Relaxed structures from a DFT study of As on Al's site in YAl3N4 (Cm)

They can include metastable forms and reference structures, such as a clean host or a free molecule. Learned potentials proposed many of the starting structures, and made any amorphous part.

A periodic cell (Al26AsN36Y9, charge -3, net moment 1 μB), relaxed in HSE06:
72
Lattice="0 -9.8123 0 9.1326 0 5.0285 -8.6343 -4.9061 5.0669" pbc="T T T"
Y -0.017 -9.83 0.069
N 0.15 -8.103 1.289
N 0.121 -4.922 1.254
N 0.155 -1.743 1.287
Al 1.887 -8.121 2.006
Al 1.829 -4.922 2.016
Al 1.878 -1.771 2.046
Al -1.451 -8.118 2.257
Al -1.436 -1.727 2.257
Al -1.344 -4.92 2.405
N -1.846 -9.828 2.785
N 4.662 -8.202 3.386
N -1.269 -6.571 3.394
N 4.681 -4.925 3.441
N -1.26 -3.275 3.402
N 4.66 -1.643 3.398
N 1.49 -7.881 3.809
N 1.568 -2.12 3.8
N 1.17 -4.971 3.874
N 7.105 -6.598 4.007
N -4.577 -6.519 3.961
N -4.58 -3.31 3.966
N 7.123 -3.253 3.991
N 7.184 -0.016 3.986
N -4.435 -9.828 4.114
Al 0.361 -6.55 4.399
Al 0.392 -3.328 4.366
Al -5.395 -11.427 4.511
Al -5.394 -8.221 4.496
Al 6.249 -8.19 4.454
Al -5.507 -4.918 4.49
Al 6.275 -4.918 4.488
Al 6.246 -1.666 4.456
Y -2.304 -9.808 4.944
As 0.732 -9.351 4.873
Y 3.081 -4.859 4.941
Y 3.187 -11.372 5.098
Y -2.68 -6.581 5.07
Y -2.683 -3.285 5.064
Y 3.292 -8.211 5.168
N -2.532 -11.42 6.369
N -5.765 -8.24 6.446
N -2.549 -8.239 6.391
N 5.922 -8.027 6.359
N 3.315 -6.441 6.354
N -2.567 -4.927 6.399
N 3.316 -3.301 6.361
N 5.953 -1.811 6.364
N -5.771 -11.438 6.486
N -5.841 -4.926 6.486
N 6.019 -4.909 6.499
N 3.584 -9.82 6.572
N 0.084 -6.541 6.584
N 0.086 -3.278 6.587
Al 5.025 -6.486 7.091
Al 5.02 -3.313 7.084
Al 5.35 -9.835 7.234
Al -0.882 -8.229 7.237
Al -0.872 -4.915 7.191
Al -0.902 -11.463 7.271
N 0.102 -9.867 7.357
Al -4.033 -11.44 7.485
Al -4.053 -8.216 7.486
Al 1.896 -6.527 7.515
Al -4.086 -4.925 7.487
Al 1.906 -3.281 7.529
Al 2.01 -9.811 7.592
N 2.157 -11.496 8.54
N 2.152 -8.128 8.517
N 1.986 -4.907 8.539
Y 0.499 -11.427 9.945
Y 0.506 -8.224 9.946

A periodic cell (Al26AsN36Y9, charge -4), relaxed in HSE06:
72
Lattice="0 -9.8123 0 9.1326 0 5.0285 -8.6343 -4.9061 5.0669" pbc="T T T"
Y -0.013 -0.033 0.059
N 0.144 -8.094 1.236
N 0.118 -4.929 1.232
N 0.175 -1.761 1.291
Al 1.877 -8.142 1.983
Al 1.82 -4.936 2.008
Al 1.905 -1.825 2.022
Al -1.442 -8.118 2.237
Al -1.421 -1.732 2.253
Al -1.331 -4.941 2.403
N -1.812 -9.829 2.775
N 4.641 -8.198 3.396
N -1.279 -6.598 3.393
N 4.666 -4.918 3.442
N -1.246 -3.285 3.396
N 4.658 -1.628 3.401
N 1.726 -2.369 3.737
N 1.481 -7.966 3.761
N 1.123 -5.056 3.87
N 7.167 -9.81 4.009
N 7.056 -6.604 4.021
N -4.563 -6.51 3.951
N -4.563 -3.307 3.97
N 7.104 -3.234 3.995
N -4.411 -9.825 4.095
Al 0.399 -3.377 4.335
Al 0.362 -6.656 4.405
Al -5.379 -11.415 4.506
Al -5.378 -8.222 4.47
Al 6.219 -8.19 4.478
Al -5.497 -4.915 4.487
Al 6.266 -4.906 4.485
Al 6.236 -1.653 4.462
Y -2.271 -9.797 4.94
Y 3.038 -4.799 4.91
Y -2.665 -13.068 5.064
Y 3.152 -11.343 5.082
As 0.66 -9.301 5.111
Y -2.672 -6.566 5.082
Y 3.229 -8.197 5.168
N 3.306 -6.397 6.333
N -2.544 -11.398 6.377
N -5.742 -8.264 6.394
N -2.554 -8.229 6.399
N 5.914 -8.022 6.378
N -2.576 -4.898 6.405
N 3.329 -3.269 6.363
N 5.966 -1.805 6.375
N -5.767 -11.444 6.476
N -5.834 -4.945 6.471
N 6.025 -4.902 6.503
N 0.085 -13.072 6.621
N 3.603 -9.799 6.558
N 0.065 -6.481 6.657
Al 5.016 -6.472 7.08
Al 5.028 -3.305 7.084
Al 5.362 -9.829 7.229
Al -0.859 -8.216 7.218
Al -0.886 -4.888 7.216
Al -0.924 -11.452 7.29
Al -4.044 -11.439 7.493
N 0.077 -9.886 7.54
Al -4.063 -8.209 7.485
Al 1.887 -6.503 7.504
Al -4.097 -4.914 7.495
Al 1.922 -3.261 7.537
Al 2.004 -9.776 7.553
N 2.19 -11.473 8.526
N 2.168 -8.103 8.503
N 2.002 -4.887 8.543
Y 0.489 -11.41 9.883
Y 0.504 -8.232 9.911

A periodic cell (Al26AsN36Y9, charge +2), relaxed in DD-RSH-CAM:
72
Lattice="0 -9.8123 0 9.1326 0 5.0285 -8.6343 -4.9061 5.0669" pbc="T T T"
N 0.166 -8.182 1.306
N 0.154 -4.931 1.297
N 0.165 -1.681 1.306
Al 1.853 -8.231 2.032
Al 1.851 -1.63 2.036
Al 1.832 -4.93 2.089
Al -1.306 -8.131 2.393
Al -1.314 -4.933 2.417
Al -1.309 -1.737 2.39
N -1.196 -9.841 3.366
N -1.184 -6.558 3.433
N 4.702 -4.933 3.427
N -1.183 -3.307 3.433
N 4.684 -8.206 3.471
N 4.683 -1.66 3.469
N -4.726 -9.836 3.949
N 1.199 -11.355 3.973
N 1.207 -8.313 3.971
N -4.6 -6.532 3.975
N 1.304 -4.933 3.969
N -4.598 -3.327 3.974
As 0.285 -9.831 4.418
Al 6.331 -8.19 4.418
Al 6.324 -4.928 4.408
Al 6.329 -1.668 4.417
Al 0.365 -6.534 4.5
Al -5.513 -4.929 4.462
Al 0.369 -3.33 4.497
Al -5.468 -11.586 4.615
Al -5.47 -8.087 4.615
Y -2.69 -6.528 5.039
Y -2.69 -3.336 5.04
Y 3.183 -11.451 5.061
Y -2.727 -9.838 5.052
Y 3.184 -8.224 5.064
Y 3.248 -4.931 5.058
N -0.264 -9.836 6.135
N -2.67 -11.499 6.351
N 3.541 -9.839 6.36
N -2.672 -8.178 6.35
N 3.376 -6.589 6.376
N -2.562 -4.932 6.425
N 3.377 -3.273 6.376
N 6.102 -8.177 6.498
N 0.101 -6.581 6.5
N -5.818 -4.932 6.525
N 6.039 -4.931 6.482
N 0.103 -3.274 6.497
N 6.1 -1.683 6.496
N -5.829 -11.498 6.586
N -5.83 -8.173 6.586
Al 5.238 -9.836 7.039
Al -0.949 -8.174 7.048
Al -0.948 -11.497 7.053
Al 5.08 -6.56 7.12
Al -0.86 -4.926 7.149
Al 5.08 -3.301 7.12
Al -4.066 -11.486 7.539
Al -4.068 -8.192 7.538
Al 1.917 -6.579 7.507
Al -4.034 -4.933 7.535
Al 1.918 -3.286 7.507
Al 2.694 -9.839 7.94
N 2.119 -11.5 8.544
N 2.117 -8.178 8.543
N 2.004 -4.933 8.47
N -1.416 -11.457 8.931
N -1.417 -8.21 8.927
N -1.42 -4.928 9.006
Y 0.513 -11.46 10.028
Y 0.51 -8.215 10.027
Y 0.502 -4.931 10.078

A periodic cell (Al26AsN36Y9, charge +1, net moment 1 μB), relaxed in DD-RSH-CAM:
72
Lattice="0 -9.8123 0 9.1326 0 5.0285 -8.6343 -4.9061 5.0669" pbc="T T T"
N 0.154 -8.156 1.276
N 0.147 -4.909 1.323
N 0.155 -1.663 1.277
Al 1.874 -8.177 1.976
Al 1.876 -1.637 1.976
Al 1.85 -4.906 2.066
Al -1.349 -8.122 2.342
Al -1.349 -1.699 2.342
Al -1.331 -4.91 2.429
N -1.172 -9.816 3.254
N 4.687 -8.187 3.427
N -1.211 -6.558 3.422
N 4.706 -4.909 3.436
N -1.212 -3.262 3.423
N 4.689 -1.631 3.427
N 1.269 -11.385 3.856
N 1.268 -8.236 3.856
N -4.582 -9.812 3.982
N 7.16 -6.569 3.989
N -4.604 -6.531 3.958
N 1.281 -4.905 3.95
N -4.605 -3.279 3.958
N 7.161 -3.24 3.99
As 0.344 -9.812 4.31
Al -5.505 -4.906 4.445
Al -5.475 -11.459 4.498
Al -5.473 -8.164 4.498
Al 6.296 -8.191 4.459
Al 0.367 -6.527 4.463
Al 6.301 -4.905 4.475
Al 0.367 -3.284 4.463
Al 6.297 -1.619 4.459
Y 3.196 -11.438 5.029
Y -2.629 -9.809 5.01
Y 3.194 -8.19 5.03
Y 3.215 -4.909 5.038
Y -2.696 -6.547 5.051
Y -2.698 -3.272 5.053
N -2.563 -11.424 6.378
N 3.343 -9.815 6.378
N -2.564 -8.201 6.38
N 3.358 -6.559 6.355
N -2.559 -4.908 6.386
N 3.357 -3.257 6.355
N -5.8 -11.449 6.532
N -5.8 -8.177 6.53
N 6.009 -8.184 6.497
N 0.104 -6.563 6.507
N -5.812 -4.907 6.477
N 6.018 -4.906 6.507
N 0.104 -3.248 6.507
N 6.009 -1.63 6.498
N 0.081 -9.811 7.062
Al 5.049 -9.812 7.126
Al 5.055 -6.54 7.118
Al -0.863 -4.905 7.135
Al 5.054 -3.272 7.119
Al -0.911 -11.469 7.22
Al -0.911 -8.153 7.22
Al -4.032 -11.442 7.512
Al -4.033 -8.189 7.512
Al 1.909 -6.553 7.499
Al -4.038 -4.909 7.498
Al 1.909 -3.265 7.499
Al 1.958 -9.815 7.607
N 2.074 -11.476 8.52
N 2.076 -8.155 8.52
N 2.014 -4.909 8.456
N -1.432 -4.904 9.003
Y 0.504 -11.427 10.039
Y 0.506 -8.202 10.039
Y 0.509 -4.909 10.052

A periodic cell (Al26AsN36Y9), relaxed in DD-RSH-CAM:
72
Lattice="0 -9.8123 0 9.1326 0 5.0285 -8.6343 -4.9061 5.0669" pbc="T T T"
N 0.166 -8.105 1.232
N 0.168 -1.708 1.236
N 0.158 -4.907 1.302
Al 1.875 -8.15 1.964
Al 1.877 -1.662 1.966
Al 1.86 -4.906 2.053
Al -1.34 -8.107 2.301
Al -1.34 -1.704 2.302
Al -1.311 -4.906 2.427
N -1.175 -9.81 3.141
N 4.665 -8.196 3.441
N -1.202 -6.557 3.423
N -1.201 -3.254 3.423
N 4.668 -1.616 3.44
N 4.702 -4.905 3.464
N 1.278 -8.222 3.825
N 1.284 -1.591 3.827
N 1.28 -4.904 3.945
N -4.532 -9.811 4.011
N 7.085 -6.601 4.045
N -4.553 -6.522 3.985
N -4.553 -3.287 3.985
N 7.088 -3.208 4.046
As 0.31 -9.814 4.272
Al -5.426 -11.464 4.533
Al -5.426 -8.159 4.533
Al 6.271 -8.209 4.492
Al 0.38 -6.538 4.454
Al -5.471 -4.905 4.465
Al 6.288 -4.905 4.513
Al 0.381 -3.272 4.455
Al 6.272 -1.601 4.491
Y 3.178 -11.43 5.05
Y -2.556 -9.813 4.99
Y 3.173 -8.197 5.05
Y 3.205 -4.907 5.044
Y -2.652 -13.075 5.084
Y -2.651 -6.55 5.085
N -2.539 -11.398 6.397
N 3.334 -9.813 6.412
N -2.539 -8.227 6.398
N 3.378 -6.553 6.361
N -2.552 -4.906 6.416
N 3.378 -3.261 6.362
N -5.763 -11.441 6.547
N -5.764 -8.184 6.544
N 5.997 -8.183 6.512
N 0.118 -6.576 6.534
N -5.821 -4.906 6.469
N 6.027 -4.905 6.533
N 0.118 -3.235 6.536
N 5.995 -1.627 6.512
Al 5.07 -6.539 7.138
Al 5.071 -3.272 7.139
Al 5.05 -9.811 7.151
Al -0.85 -4.905 7.166
Al -0.904 -11.397 7.296
Al -0.904 -8.226 7.296
Al -4.011 -11.434 7.537
N 0.102 -9.812 7.459
Al -4.011 -8.191 7.535
Al 1.942 -6.551 7.522
Al -4.057 -4.906 7.505
Al 1.941 -3.262 7.522
Al 1.949 -9.813 7.677
N 2.045 -4.907 8.472
N 2.158 -11.505 8.553
N 2.158 -8.12 8.553
N -1.426 -4.905 9.034
Y 0.491 -11.384 9.955
Y 0.491 -8.239 9.957
Y 0.53 -4.907 10.068

A periodic cell (Al26AsN36Y9, charge -1, net moment 1 μB), relaxed in DD-RSH-CAM:
72
Lattice="0 -9.8123 0 9.1326 0 5.0285 -8.6343 -4.9061 5.0669" pbc="T T T"
Y -0.036 -9.814 0.047
N 0.14 -8.131 1.331
N 0.126 -4.907 1.297
N 0.139 -1.685 1.331
Al 1.869 -8.148 2.039
Al 1.831 -4.904 2.043
Al 1.867 -1.66 2.038
Al -1.472 -8.119 2.272
Al -1.473 -1.699 2.271
Al -1.345 -4.909 2.426
N -1.91 -9.815 2.812
N 4.671 -8.177 3.389
N -1.235 -6.567 3.411
N 4.708 -4.908 3.429
N -1.237 -3.25 3.41
N 4.67 -1.638 3.39
N 1.386 -8.108 3.903
N 1.229 -4.9 3.915
N 1.373 -1.687 3.904
N 7.168 -6.559 3.966
N -4.61 -6.517 3.96
N -4.611 -3.293 3.959
N 7.168 -3.25 3.964
N -4.546 -9.811 4.096
Al 6.273 -8.156 4.423
Al 0.377 -6.542 4.432
Al 0.374 -3.264 4.433
Al 6.273 -1.654 4.423
Al -5.451 -11.438 4.513
Al -5.451 -8.186 4.514
Al -5.531 -4.906 4.474
Al 6.301 -4.905 4.468
As 0.646 -9.803 4.631
Y -2.47 -9.813 4.945
Y 3.158 -4.91 4.982
Y -2.699 -13.075 5.05
Y 3.292 -11.399 5.134
Y 3.298 -8.23 5.138
Y -2.697 -6.553 5.051
N 5.91 -8.022 6.338
N 5.911 -1.793 6.338
N -2.541 -11.418 6.367
N -2.541 -8.21 6.368
N 3.301 -6.499 6.366
N -2.571 -4.907 6.383
N 3.3 -3.318 6.364
N -5.808 -11.44 6.53
N 3.513 -9.818 6.537
N -5.809 -8.181 6.531
N 0.094 -6.556 6.523
N -5.838 -4.905 6.498
N 6.01 -4.907 6.498
N 0.092 -3.255 6.524
N 0.144 -9.813 7.063
Al 5.014 -6.495 7.092
Al -0.876 -4.906 7.149
Al 5.013 -3.318 7.091
Al -0.882 -11.434 7.218
Al 5.317 -9.815 7.214
Al -0.882 -8.19 7.217
Al -4.032 -11.429 7.482
Al -4.032 -8.2 7.482
Al 1.882 -6.536 7.522
Al -4.064 -4.908 7.49
Al 1.881 -3.284 7.522
Al 1.994 -9.817 7.623
N 2.096 -11.494 8.537
N 2.096 -8.14 8.536
N 1.963 -4.909 8.522
N -1.448 -4.904 9.012
Y 0.507 -11.439 10.026
Y 0.507 -8.186 10.025

A periodic cell (Al26AsN36Y9, charge -2), relaxed in DD-RSH-CAM:
72
Lattice="0 -9.8123 0 9.1326 0 5.0285 -8.6343 -4.9061 5.0669" pbc="T T T"
Y -0.036 -9.815 0.026
N 0.133 -8.108 1.275
N 0.12 -4.908 1.277
N 0.133 -1.708 1.274
Al 1.856 -8.127 2.008
Al 1.831 -4.906 2.021
Al 1.854 -1.685 2.008
Al -1.459 -8.114 2.251
Al -1.458 -1.702 2.251
Al -1.357 -4.908 2.405
N -1.883 -9.814 2.801
N 4.644 -8.184 3.4
N -1.248 -6.558 3.397
N 4.69 -4.907 3.432
N -1.248 -3.257 3.397
N 4.644 -1.629 3.402
N 1.385 -8.047 3.831
N 1.379 -1.759 3.831
N 1.221 -4.903 3.892
N 7.169 -9.811 3.955
N 7.11 -6.578 3.997
N -4.594 -6.514 3.96
N -4.594 -3.297 3.959
N 7.108 -3.232 3.996
N -4.481 -9.812 4.141
Al 6.24 -8.167 4.449
Al 0.376 -6.546 4.38
Al 0.374 -3.263 4.382
Al 6.241 -1.644 4.449
Al -5.421 -11.427 4.516
Al -5.421 -8.197 4.518
Al -5.521 -4.906 4.472
Al 6.276 -4.905 4.48
As 0.795 -9.807 4.663
Y -2.366 -9.814 4.951
Y 3.139 -4.91 4.975
Y -2.69 -13.071 5.054
Y 3.237 -11.358 5.138
Y 3.241 -8.268 5.14
Y -2.688 -6.556 5.054
N 3.299 -3.308 6.349
N -2.544 -11.414 6.377
N -2.544 -8.213 6.376
N 5.926 -8.017 6.357
N 3.299 -6.508 6.352
N -2.584 -4.907 6.389
N 5.928 -1.797 6.357
N -5.799 -11.434 6.512
N -5.799 -8.19 6.513
N 0.086 -6.561 6.547
N -5.851 -4.906 6.477
N 5.992 -4.906 6.497
N 0.085 -3.25 6.548
N 3.582 -9.815 6.591
Al 5.01 -6.504 7.087
Al 5.011 -3.308 7.086
Al 5.343 -9.813 7.245
Al -0.886 -4.906 7.159
Al -0.904 -11.418 7.265
N 0.104 -9.812 7.329
Al -0.904 -8.205 7.265
Al -4.039 -11.43 7.488
Al -4.039 -8.196 7.488
Al 1.891 -6.536 7.522
Al -4.087 -4.908 7.491
Al 1.892 -3.279 7.52
Al 2 -9.814 7.621
N 2.135 -11.501 8.538
N 2.136 -8.127 8.538
N 1.977 -4.907 8.514
Y 0.49 -11.411 9.964
Y 0.489 -8.215 9.963

A periodic cell (Al26AsN36Y9, charge -3, net moment 1 μB), relaxed in DD-RSH-CAM:
72
Lattice="0 -9.8123 0 9.1326 0 5.0285 -8.6343 -4.9061 5.0669" pbc="T T T"
Y -0.009 -9.832 0.055
N 0.147 -8.112 1.291
N 0.122 -4.922 1.257
N 0.152 -1.738 1.287
Al 1.886 -8.119 2.003
Al 1.831 -4.922 2.013
Al 1.876 -1.776 2.043
Al -1.459 -8.127 2.252
Al -1.442 -1.725 2.254
Al -1.351 -4.923 2.397
N -1.863 -9.832 2.786
N 4.67 -8.201 3.388
N -1.27 -6.573 3.386
N 4.681 -4.925 3.443
N -1.257 -3.281 3.394
N 4.666 -1.643 3.399
N 1.493 -7.874 3.807
N 1.585 -2.14 3.79
N 1.169 -4.974 3.869
N 7.184 -9.827 3.989
N 7.103 -6.595 4.008
N -4.573 -6.52 3.964
N -4.573 -3.308 3.968
N 7.118 -3.251 3.991
N -4.447 -9.826 4.113
Al 0.395 -3.332 4.337
Al 0.358 -6.547 4.375
Al -5.396 -11.43 4.512
Al -5.4 -8.218 4.498
Al 6.252 -8.187 4.455
Al -5.502 -4.917 4.491
Al 6.273 -4.916 4.486
Al 6.245 -1.666 4.459
As 0.736 -9.341 4.84
Y -2.326 -9.82 4.947
Y 3.08 -4.857 4.943
Y 3.191 -11.369 5.092
Y -2.673 -6.576 5.071
Y -2.671 -3.274 5.063
Y 3.298 -8.217 5.166
N -2.53 -11.419 6.376
N -5.765 -8.238 6.444
N -2.551 -8.237 6.392
N 5.916 -8.025 6.357
N 3.315 -6.446 6.356
N -2.567 -4.922 6.4
N 3.317 -3.296 6.366
N 5.952 -1.811 6.365
N -5.772 -11.439 6.488
N -5.837 -4.922 6.489
N 6.01 -4.909 6.496
N 3.577 -9.82 6.574
N 0.085 -6.54 6.598
N 0.088 -3.278 6.609
Al 5.022 -6.486 7.092
Al 5.02 -3.311 7.085
Al 5.343 -9.837 7.236
Al -0.887 -8.231 7.242
Al -0.874 -4.914 7.194
Al -0.899 -11.455 7.276
N 0.105 -9.862 7.37
Al -4.031 -11.44 7.488
Al -4.051 -8.215 7.488
Al 1.901 -6.527 7.52
Al -4.08 -4.925 7.492
Al 1.913 -3.281 7.538
Al 2.008 -9.811 7.6
N 2.159 -11.496 8.547
N 2.151 -8.127 8.523
N 1.999 -4.909 8.541
Y 0.497 -11.429 9.948
Y 0.502 -8.224 9.947

A periodic cell (Al26AsN36Y9, charge -4), relaxed in DD-RSH-CAM:
72
Lattice="0 -9.8123 0 9.1326 0 5.0285 -8.6343 -4.9061 5.0669" pbc="T T T"
Y -0.013 -9.743 0.027
N 0.139 -4.764 1.209
N 0.193 -1.704 1.273
N 0.208 -7.958 1.355
Al 2.137 -5.005 1.76
Al 2.114 -8.278 1.905
Al 2.023 -1.785 1.921
Al -1.64 -8.136 2.102
Al -1.61 -4.916 2.149
Al -1.511 -1.681 2.156
N -1.859 -9.803 2.738
Al 0.431 -3.596 3.022
Al 0.42 -6.782 3.091
N -1.399 -6.54 3.072
N -1.355 -3.33 3.15
N 4.636 -8.201 3.384
N 1.257 -5.207 3.43
N 4.522 -4.938 3.447
N 4.578 -1.635 3.466
N 1.596 -8.056 3.637
N 1.671 -2.473 3.575
N -4.376 -6.523 4.015
N -4.423 -3.314 4.007
N -4.34 -9.844 4.096
N 6.923 -3.291 4.128
N 6.938 -6.522 4.172
N 6.982 -9.809 4.28
Al -5.256 -11.449 4.504
Al -5.239 -8.22 4.489
Al 6.13 -8.156 4.537
Al -5.316 -4.942 4.55
Al 6.079 -4.897 4.546
Al 6.102 -1.671 4.582
Y 2.821 -4.775 4.905
Y 2.894 -11.344 5.05
Y -2.21 -9.811 4.959
As 0.629 -9.044 5.067
Y -2.384 -6.591 5.069
Y -2.472 -3.3 5.057
Y 3.213 -8.141 5.212
N -5.61 -11.541 6.403
N -2.441 -11.435 6.397
N -5.621 -8.26 6.35
N -2.532 -8.225 6.434
N 5.732 -8.021 6.39
N 3.201 -6.342 6.388
N 3.176 -3.225 6.391
N 5.855 -1.797 6.448
N 3.512 -9.834 6.522
N -5.678 -5.006 6.474
N -2.442 -4.942 6.455
N 5.797 -4.883 6.466
Al 4.915 -6.453 7.123
Al 4.901 -3.279 7.096
Al 5.271 -9.858 7.226
Al -0.942 -8.199 7.425
N 0.061 -13.074 7.532
Al -3.972 -11.464 7.509
Al -0.942 -11.443 7.497
Al -4.039 -8.195 7.531
Al -3.989 -4.949 7.546
N 0.052 -6.526 7.601
Al -0.933 -4.909 7.588
N 0.103 -9.842 7.678
Al 2.055 -9.769 7.674
Al 1.933 -6.483 7.714
Al 1.945 -13.069 7.76
N 2.312 -8.127 8.595
N 2.277 -11.425 8.658
N 2.2 -4.88 8.735
Y 0.468 -8.094 9.768
Y 0.475 -11.317 9.854

A periodic cell (Al26AsN36Y9, charge -3, atomic moments summing to 0.6 μB), relaxed in r2SCAN:
72
Lattice="0 -9.8123 0 9.1326 0 5.0285 -8.6343 -4.9061 5.0669" pbc="T T T"
Y -0.018 -9.83 0.064
N 0.153 -8.103 1.295
N 0.12 -4.921 1.26
N 0.157 -1.743 1.294
Al 1.891 -8.125 1.999
Al 1.831 -4.923 2.015
Al 1.88 -1.769 2.037
Al -1.454 -8.114 2.25
Al -1.439 -1.728 2.255
Al -1.355 -4.923 2.402
N -1.845 -9.826 2.775
N 4.665 -8.201 3.381
N -1.269 -6.572 3.39
N 4.681 -4.924 3.441
N -1.26 -3.278 3.395
N 4.66 -1.644 3.393
N 1.5 -7.874 3.801
N 1.579 -2.14 3.789
N 1.164 -4.976 3.87
N 7.176 -9.829 3.987
N 7.098 -6.594 4.011
N -4.58 -6.518 3.96
N -4.582 -3.309 3.965
N 7.115 -3.254 3.992
N -4.425 -9.825 4.118
Al 0.386 -3.335 4.349
Al 0.359 -6.557 4.39
Al -5.386 -11.425 4.512
Al -5.39 -8.221 4.497
Al 6.247 -8.192 4.456
Al -5.506 -4.917 4.489
Al 6.271 -4.917 4.493
Al 6.242 -1.665 4.457
Y -2.28 -9.826 4.943
As 0.741 -9.376 4.86
Y 3.077 -4.851 4.94
Y 3.187 -11.365 5.096
Y -2.682 -6.579 5.072
Y -2.682 -3.274 5.063
Y 3.294 -8.211 5.167
N -2.532 -11.418 6.381
N -5.764 -8.239 6.443
N -2.549 -8.246 6.395
N 5.918 -8.024 6.36
N 3.313 -6.439 6.358
N -2.568 -4.924 6.405
N 3.314 -3.292 6.367
N 5.951 -1.811 6.364
N -5.771 -11.437 6.484
N -5.841 -4.925 6.484
N 6.012 -4.907 6.499
N 3.589 -9.816 6.586
N 0.083 -6.543 6.594
N 0.084 -3.278 6.604
Al 5.02 -6.485 7.093
Al 5.017 -3.31 7.087
Al 5.355 -9.836 7.239
Al -0.884 -8.227 7.238
Al -0.875 -4.916 7.195
Al -0.902 -11.465 7.277
N 0.102 -9.866 7.372
Al -4.037 -11.438 7.488
Al -4.054 -8.217 7.485
Al 1.89 -6.523 7.517
Al -4.091 -4.925 7.488
Al 1.899 -3.277 7.532
Al 2.011 -9.81 7.595
N 2.166 -11.494 8.54
N 2.158 -8.125 8.513
N 1.991 -4.904 8.536
Y 0.5 -11.425 9.943
Y 0.505 -8.226 9.942
